Relaxed structures from a DFT study of these cases:
- C on O's site with added F near the interface of amorphous Al2O3 on amorphous InGaZnO4
- C on O's site near the interface of amorphous Al2O3 on amorphous InGaZnO4

They can include metastable forms and reference structures, such as a clean host or a free molecule. Learned potentials proposed many of the starting structures, and made any amorphous part.

A periodic cell (Al52CFGa20In20O157Zn20, charge +4, net moment 1 μB), relaxed in HSE06:
271
Lattice="11 0 0 0 11 0 0 0 25.6374" pbc="T T T"
Ga 8.329 3.702 0.249
O 7.548 9.444 0.245
O 0.262 9.879 0.257
In 2.603 3.876 0.458
Zn 6.882 0.224 0.571
Zn 3.525 0.522 0.627
O 5.66 7.189 0.64
Ga 5.781 5.307 0.951
In 9.393 9.044 1.007
O 5.881 3.209 1.121
O 9.016 5.247 1.113
In 10.959 6.099 1.115
In 3.55 7.446 1.062
O 1.396 7.664 1.14
O 3.91 5.262 1.428
O 9.121 2.595 1.534
Zn 0.029 2.881 1.607
O 3.312 9.845 1.632
O 0.442 0.946 1.736
O 3.073 2.17 1.684
Zn 1.442 9.58 1.832
O 5.863 0.324 2.312
O 0.93 4.468 2.273
Ga 5.782 2.137 2.538
O 9.703 7.512 2.498
O 8.865 10.475 2.542
O 6.406 5.528 2.772
Zn 8.474 5.836 2.896
Ga 10.412 0.274 3.061
O 4.197 7.626 3.068
Zn 4.562 4.759 3.335
Zn 8.818 2.841 3.37
In 4.342 9.809 3.4
Ga 2.89 2.049 3.483
O 0.463 9.725 3.562
O 7.138 2.133 3.842
O 4.618 2.812 3.84
O 1.078 6.767 3.888
Ga 1.373 4.919 4.024
Ga 10.722 7.988 3.962
In 7.361 10.891 4.006
In 6.038 7.217 4.109
O 6.15 9.251 4.129
O 3.121 0.407 4.342
O 9.429 4.4 4.305
Zn 2.888 7.185 4.419
O 10.031 1.407 4.456
O 1.689 2.96 4.522
O 3.196 5.212 4.633
O 7.971 6.876 4.841
Zn 1.659 10.182 5.093
O 3.092 8.915 5.252
Ga 6 2.59 5.396
Zn 10.77 3.167 5.37
O 6.252 4.45 5.472
O 6.029 0.69 5.613
In 8.216 5.018 5.847
O 10.461 8.073 5.768
O 8.381 10.207 5.783
O 0.801 4.862 5.931
O 5.224 7.09 6.048
Zn 4.092 0.568 6.054
In 2.638 3.819 6.382
In 9.871 0.551 6.475
F 7.792 2.729 6.468
In 8.523 8.159 6.514
O 4.422 2.535 6.579
Zn 5.133 5.322 6.714
Zn 0.323 6.559 6.667
O 0.721 10.632 6.683
O 10.301 2.509 7.108
In 3.883 8.217 7.086
O 9.181 6.125 7.346
In 6.706 10.735 7.373
O 4.497 10.278 7.468
O 1.696 7.699 7.642
O 3.556 5.249 7.73
O 2.297 2.497 7.949
O 7.191 8.777 7.996
Ga 0.848 9.355 7.965
O 8.582 0.472 8.17
O 6.622 4.321 8.323
Ga 4.171 2.168 8.482
O 6.087 1.554 8.576
In 8.056 2.469 8.596
In 0.415 2.97 8.827
O 10.219 9.16 8.821
O 4.423 8.202 9.144
C 6.716 5.2 9.187
Zn 8.989 5.564 9.204
O 2.097 9.67 9.352
Ga 4.097 10.039 9.376
O 9.414 3.738 9.548
Ga 3.261 4.905 9.509
O 3.74 0.814 9.706
O 0.09 1.142 9.726
O 1.469 4.501 9.742
O 5.907 5.961 9.677
Zn 2.075 7.648 9.687
O 4.236 3.391 9.941
In 6.481 8.175 9.882
Zn 1.814 0.458 10.121
In 9.474 10.988 10.05
O 8.448 7.141 10.299
Ga 10.073 8.087 10.336
Zn 6.164 1.06 10.489
O 5.79 10.12 10.468
O 8.073 1.505 10.626
O 0.444 6.976 10.589
O 3.157 6.371 10.72
Ga 3.547 2.571 11.512
O 9.757 9.512 11.473
O 2.127 1.461 11.716
In 1.222 5.25 11.7
In 9.147 2.826 11.829
Ga 4.09 7.446 11.929
O 3.451 9.282 11.877
Zn 8.02 6.429 12.137
O 5.946 7.622 12.051
O 5.068 1.527 12.164
O 10.87 3.758 12.294
O 3.038 4.117 12.352
O 8.084 4.601 12.373
Zn 4.943 10.443 12.355
O 10.1 1.11 12.856
Ga 0.936 1.272 13.075
O 8.347 7.931 13.297
Ga 9.852 9.104 13.285
Ga 2.289 9.082 13.365
O 3.245 7.256 13.511
O 0.547 8.285 13.473
Ga 5.915 2.19 13.682
O 7.747 2.27 13.693
O 0.728 5.591 13.721
Ga 6.612 8.348 13.764
O 5.819 3.996 13.945
Zn 3.919 4.555 13.915
O 6.129 10.147 13.91
O 1.585 10.755 13.895
Al 0.051 4.014 14.111
Al 7.741 4.15 14.053
O 1.041 2.57 14.319
Al 0.64 7.002 14.714
In 9.273 1.117 14.842
O 9.414 3.817 14.841
O 9.549 10.015 14.804
O 7.491 5.662 15.007
O 3.167 9.233 15.065
O 5.719 7.604 15.235
O 5.247 1.479 15.267
Al 3.647 7.516 15.369
O 4.109 5.732 15.463
Al 6.103 10.929 15.557
O 3.105 3.483 15.734
O 10.206 7.25 15.678
Al 2.017 10.456 15.654
Al 5.848 5.712 15.817
O 1.971 6.82 15.806
O 7.698 0.409 16.128
Al 1.381 2.529 16.081
O 0.662 4.281 16.094
Al 8.627 6.535 16.115
Al 2.384 5.097 16.175
O 2.292 1.044 16.277
Al 9.884 8.988 16.276
O 10.54 1.902 16.44
Al 4.593 2.773 16.408
O 8.182 8.279 16.391
O 0.587 9.632 16.357
Al 9.803 3.585 16.69
O 5.788 4.087 16.705
O 5.53 9.766 16.733
Al 6.513 8.238 16.935
O 8.083 2.806 17.246
O 8.916 5.14 17.193
O 6.668 6.394 17.348
O 3.965 7.694 17.314
Al 7.282 4.317 17.627
Al 7.85 1.144 17.742
O 2.785 10.206 17.665
O 4.306 1.97 17.913
O 2.514 5.219 17.913
Al 4.234 9.335 17.859
O 1.543 2.596 18.032
Al 2.651 1.081 18.132
Al 1.065 9.594 18.06
Al 2.746 6.898 18.363
O 10.16 9.091 18.388
O 10.318 3.512 18.501
O 6.461 0.527 18.638
Al 10.877 1.785 18.625
O 1.384 7.972 18.6
O 9.315 0.779 18.665
Al 1.135 4.304 18.676
O 6.691 8.503 18.708
O 0.878 0.205 18.797
O 0.105 5.754 18.868
Al 7.194 6.795 19.146
Al 9.446 5.065 19.205
Al 10.698 7.439 19.25
O 7.458 4.761 19.324
O 8.937 6.86 19.299
Al 5.121 1.528 19.467
O 4.547 9.368 19.643
Al 9.477 10.28 19.58
Al 6.373 9.979 19.801
O 3.353 0.911 19.862
O 3.469 6.745 19.963
O 0.447 1.909 20.415
O 5.989 2.821 20.439
O 1.866 4.243 20.36
O 5.957 6.404 20.365
O 8.006 10.157 20.469
Al 0.966 0.191 20.684
Al 4.846 7.776 20.747
Al 6.156 4.636 20.782
O 2.076 9.769 20.835
O 5.581 0.375 20.883
O 9.774 4.724 20.925
Al 3.753 10.496 20.924
O 0.102 7.486 20.981
O 10.452 10.325 21.012
Al 2.947 5.476 21.065
Al 1.285 2.984 21.47
O 6.197 8.808 21.459
O 4.377 4.581 21.648
Al 1.669 8.169 21.747
Al 6.609 1.682 21.79
Al 0.053 5.789 21.789
O 3.606 8.228 22.013
O 1.81 6.281 22.149
Al 7.611 9.624 22.107
O 8.275 2.345 22.228
O 7.206 4.849 22.284
Al 8.896 4.187 22.373
O 0.97 0.469 22.497
O 2.675 2.45 22.509
O 0.414 3.954 22.625
O 3.854 10.933 22.728
Al 10.611 10.219 22.82
Al 4.138 3.354 22.895
O 7.022 0.11 22.999
O 9.072 9.072 22.965
O 5.604 2.381 23.109
O 9.794 5.925 23.085
Al 2.445 0.83 23.273
O 0.775 8.855 23.264
Al 4.142 7.914 23.632
Al 6.608 5.772 23.664
O 5.057 6.463 23.653
Al 9.293 7.457 23.732
Al 5.352 10.836 23.673
Al 8.695 1.675 23.826
O 10.003 0.505 24.175
O 9.335 3.509 24.202
O 7.598 7.171 24.19
O 5.348 9.144 24.236
Al 0.117 3.894 24.315
O 4.083 3.482 24.675
O 2.831 8.02 24.788
O 2.128 0.492 24.936
Al 5.722 2.611 24.977
Al 1.042 8.383 24.99
O 7.5 1.936 25.138
O 6.747 4.625 25.063
O 5.177 0.797 25.189
O 1.037 5.075 25.246
O 10.282 7.633 25.212
Al 6.532 8.211 25.161
O 0.62 2.548 25.345
Al 0.429 0.711 25.477

A periodic cell (Al52CFGa20In20O157Zn20, charge +3), relaxed in HSE06:
271
Lattice="11 0 0 0 11 0 0 0 25.6374" pbc="T T T"
O 7.589 9.464 0.244
Ga 8.323 3.731 0.269
O 0.259 9.904 0.253
In 2.636 3.946 0.485
Zn 6.907 0.236 0.593
Zn 3.529 0.575 0.628
O 5.688 7.213 0.618
Ga 5.762 5.338 0.994
O 9.04 5.277 1.09
In 10.981 6.125 1.105
In 3.568 7.471 1.072
O 1.403 7.705 1.125
In 9.415 9.046 1.054
O 5.917 3.235 1.155
O 3.914 5.342 1.376
O 9.105 2.649 1.583
Zn 0.028 2.905 1.606
O 3.331 9.901 1.622
O 0.423 0.972 1.726
O 3.067 2.212 1.664
Zn 1.47 9.634 1.819
O 5.919 0.339 2.323
O 0.931 4.5 2.254
O 9.734 7.495 2.54
Ga 5.844 2.141 2.563
O 8.875 10.479 2.574
O 6.491 5.611 2.782
Zn 8.548 5.769 2.928
O 4.29 7.71 3.038
Ga 10.415 0.311 3.076
Zn 8.836 2.89 3.434
In 4.343 9.853 3.408
Ga 2.929 2.089 3.466
O 0.488 9.774 3.531
Zn 4.929 4.741 3.707
O 1.231 6.823 3.839
O 7.17 2.144 3.905
O 4.664 2.764 3.853
Ga 10.841 8.002 3.942
Ga 1.499 4.964 3.966
In 6.135 7.335 4.115
In 7.417 10.934 4.082
O 6.151 9.353 4.213
O 3.141 0.454 4.337
O 10.032 1.468 4.448
O 9.324 4.496 4.381
O 1.71 2.977 4.48
Zn 3.072 7.172 4.456
O 3.278 5.163 4.591
O 7.923 6.971 5.098
Zn 1.634 10.262 5.091
O 3.061 9.002 5.203
Zn 10.811 3.278 5.305
O 6.169 4.482 5.387
Ga 6.01 2.61 5.46
O 6.075 0.727 5.691
O 10.555 8.14 5.725
O 0.897 4.91 5.838
O 4.916 7.086 5.828
O 8.448 10.299 5.872
Zn 4.12 0.56 6.047
In 8.191 5.114 6.046
In 2.672 3.816 6.361
In 9.866 0.699 6.551
O 4.42 2.524 6.602
Zn 0.35 6.562 6.618
F 7.712 2.955 6.66
In 8.696 8.257 6.652
O 0.713 10.705 6.697
Zn 5.175 5.453 6.762
O 10.394 2.626 7.032
In 3.815 8.291 7.039
O 9.522 6.171 7.407
In 6.742 10.802 7.449
O 4.479 10.279 7.503
O 1.7 7.724 7.59
O 3.577 5.212 7.756
O 2.288 2.476 7.93
O 6.881 5.544 7.851
Ga 0.82 9.378 7.925
O 7.202 8.834 7.994
O 8.517 0.746 8.23
Ga 4.088 2.087 8.504
O 5.97 1.54 8.645
O 10.118 9.16 8.656
In 0.411 2.877 8.819
In 7.745 2.783 8.858
C 6.76 4.898 8.979
O 4.406 8.093 9.089
Zn 9.695 5.591 9.267
O 2.035 9.553 9.384
Ga 4.1 9.947 9.41
Ga 3.245 4.844 9.507
Zn 1.938 7.52 9.588
O 3.679 0.717 9.746
O 0.104 1.016 9.652
O 9.539 3.704 9.66
O 1.448 4.453 9.738
In 6.433 7.905 9.71
O 6.223 5.507 9.92
In 9.367 0.09 10.04
O 4.169 3.317 9.962
Zn 1.783 0.325 10.188
O 8.383 7.104 10.217
Ga 9.925 8.135 10.199
O 0.155 6.788 10.3
Zn 6.096 0.951 10.513
O 5.772 9.997 10.458
O 7.964 1.549 10.725
O 3.039 6.351 10.721
O 9.757 9.533 11.385
Ga 3.522 2.503 11.53
O 2.067 1.438 11.716
In 1.235 5.155 11.7
In 9.152 2.858 11.833
Ga 4.041 7.412 11.913
O 3.431 9.258 11.866
Zn 7.895 6.374 11.993
O 5.891 7.518 12.059
O 5.032 1.463 12.202
O 10.904 3.696 12.339
Zn 4.971 10.357 12.343
O 3.038 4.065 12.369
O 8.111 4.59 12.425
O 10.072 1.096 12.845
Ga 0.9 1.258 13.086
O 8.32 7.88 13.217
Ga 9.806 9.056 13.198
O 0.526 8.26 13.399
Ga 2.273 9.08 13.357
O 3.207 7.25 13.51
Ga 5.911 2.154 13.687
O 0.739 5.567 13.696
Ga 6.596 8.277 13.732
O 7.739 2.251 13.752
Zn 3.923 4.511 13.927
O 6.134 10.091 13.912
O 1.558 10.737 13.907
O 5.809 3.959 13.956
Al 0.058 3.998 14.145
Al 7.734 4.129 14.079
O 1.032 2.538 14.344
Al 0.646 6.991 14.662
O 9.532 9.973 14.731
In 9.262 1.084 14.834
O 9.415 3.819 14.863
O 7.468 5.635 15.032
O 3.148 9.219 15.064
O 5.711 7.58 15.241
O 5.252 1.444 15.285
Al 3.629 7.502 15.363
O 4.093 5.717 15.46
O 10.201 7.229 15.619
Al 6.109 10.89 15.552
O 3.104 3.463 15.746
Al 2.001 10.44 15.664
Al 5.828 5.702 15.838
O 1.95 6.808 15.79
O 7.709 0.361 16.14
Al 1.377 2.513 16.097
O 0.663 4.27 16.085
Al 8.638 6.503 16.093
Al 2.378 5.087 16.173
Al 9.87 8.963 16.198
O 2.282 1.026 16.29
O 10.525 1.885 16.448
Al 4.59 2.745 16.417
O 8.189 8.244 16.386
O 0.551 9.625 16.357
Al 9.782 3.563 16.698
O 5.77 4.073 16.722
O 5.524 9.74 16.735
Al 6.514 8.217 16.936
O 8.066 2.792 17.247
O 8.908 5.131 17.201
O 3.948 7.676 17.311
O 6.643 6.379 17.369
Al 7.27 4.309 17.636
Al 7.846 1.125 17.744
O 2.764 10.178 17.66
O 4.292 1.95 17.924
O 2.502 5.213 17.912
Al 4.221 9.318 17.857
O 1.536 2.591 18.036
Al 2.637 1.06 18.144
Al 1.032 9.578 18.067
Al 2.74 6.887 18.374
O 10.166 9.082 18.432
O 10.308 3.503 18.505
O 6.454 0.516 18.637
Al 10.87 1.778 18.632
O 1.377 7.956 18.597
O 9.31 0.774 18.675
Al 1.129 4.298 18.685
O 6.702 8.497 18.706
O 0.877 0.202 18.797
O 0.096 5.745 18.875
Al 9.438 5.056 19.219
Al 7.19 6.788 19.152
O 7.458 4.745 19.334
O 8.93 6.848 19.314
Al 10.69 7.432 19.264
Al 5.112 1.511 19.477
O 4.544 9.353 19.638
Al 9.474 10.276 19.598
Al 6.37 9.967 19.804
O 3.341 0.888 19.873
O 3.466 6.738 19.972
O 0.451 1.912 20.416
O 5.984 2.808 20.444
O 1.866 4.242 20.364
O 5.951 6.393 20.363
O 8 10.161 20.477
Al 0.971 0.193 20.688
Al 6.151 4.627 20.794
Al 4.847 7.767 20.757
O 2.065 9.76 20.833
O 5.573 0.362 20.884
O 9.772 4.721 20.939
Al 3.749 10.471 20.941
O 0.102 7.479 20.99
O 10.449 10.343 21.024
Al 2.948 5.471 21.078
O 6.203 8.797 21.449
Al 1.287 2.983 21.479
O 4.377 4.57 21.649
Al 6.61 1.673 21.799
Al 0.057 5.787 21.804
Al 1.665 8.173 21.759
O 3.611 8.26 22.012
Al 7.605 9.625 22.115
O 8.273 2.353 22.23
O 1.818 6.289 22.157
O 7.197 4.857 22.294
Al 8.884 4.199 22.386
O 0.98 0.478 22.495
O 2.682 2.456 22.512
O 0.427 3.968 22.63
O 3.856 10.94 22.741
Al 10.607 10.235 22.83
Al 4.146 3.353 22.91
O 7.016 0.116 22.991
O 9.072 9.081 22.966
O 5.611 2.379 23.117
O 9.799 5.939 23.093
Al 2.448 0.841 23.282
O 0.773 8.868 23.266
O 5.05 6.479 23.603
Al 4.156 7.942 23.636
Al 6.598 5.786 23.679
Al 9.297 7.471 23.742
Al 5.355 10.863 23.692
Al 8.707 1.707 23.835
O 10.003 0.522 24.163
O 9.329 3.533 24.196
O 7.599 7.185 24.18
O 5.376 9.163 24.23
Al 0.118 3.913 24.321
O 4.094 3.484 24.683
O 2.846 8.061 24.786
O 2.123 0.516 24.94
Al 5.739 2.641 25
Al 1.054 8.412 24.999
O 7.516 1.955 25.149
O 6.732 4.638 25.076
O 5.195 0.82 25.206
O 1.05 5.093 25.233
O 10.285 7.656 25.219
Al 6.562 8.24 25.167
O 0.582 2.56 25.34
Al 0.423 0.734 25.482

A periodic cell (Al52Ga20In20O158Zn20), relaxed in r2SCAN:
270
Lattice="11 0 0 0 11 0 0 0 25.6374" pbc="T T T"
O 7.585 9.483 0.208
O 0.311 9.903 0.216
Ga 8.302 3.748 0.277
In 2.587 3.913 0.494
Zn 6.952 0.265 0.619
O 5.691 7.175 0.604
Zn 3.56 0.537 0.672
Ga 5.723 5.29 1.032
In 9.431 9.078 1.021
O 5.873 3.216 1.128
O 9.002 5.285 1.114
In 3.576 7.464 1.073
O 1.409 7.697 1.115
In 10.974 6.123 1.181
O 3.867 5.341 1.316
O 9.087 2.61 1.533
Zn 10.993 2.887 1.624
O 3.343 9.825 1.596
O 0.442 0.965 1.724
O 3.086 2.172 1.682
Zn 1.469 9.595 1.836
O 0.971 4.435 2.216
O 5.87 0.32 2.299
Ga 5.776 2.136 2.546
O 9.701 7.537 2.492
O 8.861 10.547 2.482
O 6.439 5.541 2.793
Zn 8.482 5.851 2.957
Ga 10.425 0.293 3.076
O 4.28 7.656 3.079
Zn 8.817 2.886 3.393
In 4.344 9.82 3.42
Ga 2.856 2.06 3.486
O 0.469 9.736 3.527
O 1.079 6.744 3.706
O 4.6 2.772 3.848
O 7.147 2.134 3.85
Zn 4.943 4.775 3.875
Ga 1.413 4.91 3.986
Ga 10.734 7.975 3.971
In 7.397 10.922 4.034
O 6.149 9.313 4.233
O 3.085 0.398 4.325
O 9.435 4.457 4.294
Zn 2.871 7.185 4.321
In 6.098 7.273 4.256
O 10.048 1.472 4.428
O 1.673 3.001 4.508
O 3.221 5.248 4.596
O 8.075 6.907 4.86
Zn 1.637 10.14 5.109
O 3.079 8.864 5.234
Ga 5.863 2.584 5.387
Zn 10.802 3.253 5.359
O 6.228 4.382 5.414
O 6.019 0.74 5.643
O 10.617 8.169 5.764
O 8.457 10.246 5.76
O 0.837 4.944 5.909
In 8.293 5.072 5.952
Zn 4.005 0.549 6.073
O 5.388 6.978 6.207
In 2.721 4.013 6.412
In 9.886 0.642 6.473
O 4.31 2.515 6.558
In 8.66 8.241 6.61
O 0.771 10.751 6.695
Zn 0.275 6.567 6.803
O 10.027 2.707 7.041
In 3.862 8.05 7.064
Zn 5.67 5.398 7.384
O 9.372 6.321 7.42
O 4.436 10.235 7.426
In 6.645 10.777 7.401
O 7.379 4.429 7.722
O 3.727 5.342 7.738
O 1.693 7.714 7.674
O 2.179 2.599 7.891
Ga 0.845 9.388 7.916
O 7.168 8.858 7.973
O 8.507 0.628 8.108
Ga 4.054 2.223 8.461
O 5.986 1.638 8.552
In 7.946 2.632 8.599
O 10.154 9.201 8.682
In 0.321 3.158 8.763
Zn 8.484 5.513 9.101
O 4.24 8.218 9.168
Ga 3.993 10.08 9.298
O 1.996 9.754 9.378
Ga 3.393 5.026 9.519
O 5.809 6.014 9.486
O 9.423 3.804 9.63
O 1.534 4.641 9.64
O 3.625 0.857 9.651
O 10.979 1.295 9.713
Zn 2.081 7.715 9.699
In 6.375 8.095 9.756
O 4.175 3.401 9.947
In 9.398 0.014 9.955
Zn 1.694 0.583 10.043
O 8.389 7.249 10.179
Ga 10.019 8.071 10.193
O 6.759 5.199 10.297
Zn 6.095 1.093 10.449
O 5.657 10.146 10.429
O 7.992 1.518 10.621
O 0.468 7.117 10.655
O 3.116 6.401 10.794
O 9.828 9.534 11.378
Ga 3.502 2.587 11.515
In 9.213 2.89 11.627
In 1.225 5.311 11.608
O 2.148 1.379 11.752
Zn 7.704 6.263 11.81
Ga 4.099 7.482 11.917
O 5.939 7.649 12.021
O 3.398 9.261 11.986
O 5.038 1.565 12.185
O 0.046 3.634 12.156
Zn 4.961 10.452 12.31
O 2.984 4.1 12.39
O 8.361 4.617 12.479
O 10.071 1.213 12.861
Ga 0.909 1.355 13.069
Ga 9.785 8.991 13.132
O 8.336 7.799 13.195
Ga 2.147 9.231 13.333
O 3.506 6.953 13.537
O 0.552 8.258 13.484
Ga 5.851 2.31 13.687
Zn 4.022 4.985 13.656
O 0.663 5.553 13.688
Ga 6.644 8.298 13.702
O 7.678 2.303 13.83
Al 0.018 3.957 13.911
O 5.825 4.143 13.935
O 6.13 10.107 13.885
O 1.484 10.826 13.974
Al 7.85 4.137 14.069
O 1.043 2.621 14.373
O 9.52 9.971 14.644
Al 0.641 6.942 14.697
In 9.259 1.117 14.815
O 9.518 3.783 14.867
O 3.058 9.136 15.003
O 7.557 5.599 15.061
O 5.751 7.558 15.214
O 5.247 1.474 15.263
Al 3.679 7.448 15.346
Al 6.118 10.917 15.505
O 4.141 5.667 15.586
O 10.212 7.211 15.667
Al 1.98 10.414 15.7
Al 5.886 5.597 15.777
O 1.991 6.742 15.76
O 3.08 3.408 15.857
O 7.728 0.322 16.13
Al 1.413 2.515 16.13
Al 9.851 8.968 16.084
Al 2.469 5.045 16.216
Al 8.643 6.497 16.159
O 2.287 0.998 16.311
Al 4.585 2.721 16.433
O 0.716 4.255 16.415
O 8.197 8.265 16.384
O 0.501 9.63 16.388
O 10.572 1.849 16.474
Al 9.883 3.556 16.707
O 5.821 4.002 16.726
O 5.513 9.755 16.69
Al 6.499 8.204 16.886
O 8.12 2.736 17.23
O 8.942 5.088 17.224
O 6.695 6.36 17.332
O 3.986 7.687 17.304
Al 7.318 4.233 17.63
O 2.748 10.132 17.646
Al 7.876 1.079 17.735
Al 4.241 9.327 17.849
O 4.315 1.888 17.934
O 2.594 5.216 17.962
O 1.559 2.524 18.114
Al 1.001 9.543 18.099
Al 2.64 1.025 18.165
Al 2.787 6.891 18.376
O 10.198 9.052 18.548
O 6.48 0.474 18.638
O 10.299 3.455 18.552
Al 1.123 4.296 18.551
O 1.396 7.919 18.586
O 9.322 0.735 18.699
Al 10.886 1.749 18.661
O 6.701 8.485 18.672
O 0.886 0.165 18.837
O 0.088 5.729 18.854
Al 7.19 6.77 19.113
Al 9.45 5.015 19.221
O 7.465 4.691 19.328
O 8.923 6.815 19.32
Al 10.694 7.402 19.271
Al 5.127 1.465 19.483
O 4.556 9.332 19.635
Al 9.485 10.254 19.645
Al 6.386 9.936 19.796
O 3.354 0.836 19.891
O 3.475 6.753 19.992
O 1.827 4.25 20.328
O 5.955 6.362 20.325
O 5.997 2.767 20.438
O 0.429 1.872 20.467
O 8.001 10.13 20.5
Al 0.971 0.167 20.727
Al 6.158 4.595 20.765
Al 4.863 7.736 20.765
O 2.052 9.722 20.83
O 5.591 0.32 20.887
O 9.777 4.695 20.948
Al 2.94 5.443 21.038
O 0.11 7.439 20.998
Al 3.748 10.411 20.964
O 10.44 10.341 21.082
Al 1.286 2.993 21.451
O 6.224 8.743 21.453
O 4.375 4.537 21.597
Al 6.612 1.636 21.807
Al 0.076 5.752 21.813
Al 1.668 8.146 21.764
O 3.633 8.296 22.006
Al 7.605 9.592 22.136
O 8.275 2.324 22.233
O 1.851 6.272 22.16
O 7.192 4.839 22.279
Al 8.873 4.179 22.384
O 1.012 0.424 22.539
O 2.686 2.441 22.469
O 0.46 3.971 22.639
O 3.87 10.928 22.753
Al 4.139 3.348 22.889
Al 10.616 10.214 22.873
O 7.004 0.084 23.002
O 9.072 9.059 22.993
O 5.611 2.381 23.101
O 9.8 5.916 23.095
Al 2.476 0.851 23.296
O 0.774 8.826 23.263
O 5.034 6.438 23.523
Al 4.159 7.909 23.625
Al 6.587 5.762 23.672
Al 5.356 10.823 23.723
Al 9.296 7.442 23.759
Al 8.722 1.706 23.852
O 10.011 0.517 24.181
O 9.325 3.527 24.186
O 7.589 7.16 24.178
O 5.376 9.12 24.233
Al 0.109 3.939 24.329
O 4.06 3.461 24.66
O 2.847 8.03 24.759
O 2.168 0.553 24.961
Al 5.718 2.631 24.986
Al 1.061 8.371 24.998
O 7.502 1.944 25.135
O 6.71 4.61 25.056
O 5.193 0.806 25.205
O 1.012 5.138 25.229
O 10.286 7.644 25.219
Al 6.573 8.225 25.188
O 0.595 2.575 25.337
Al 0.461 0.737 25.493
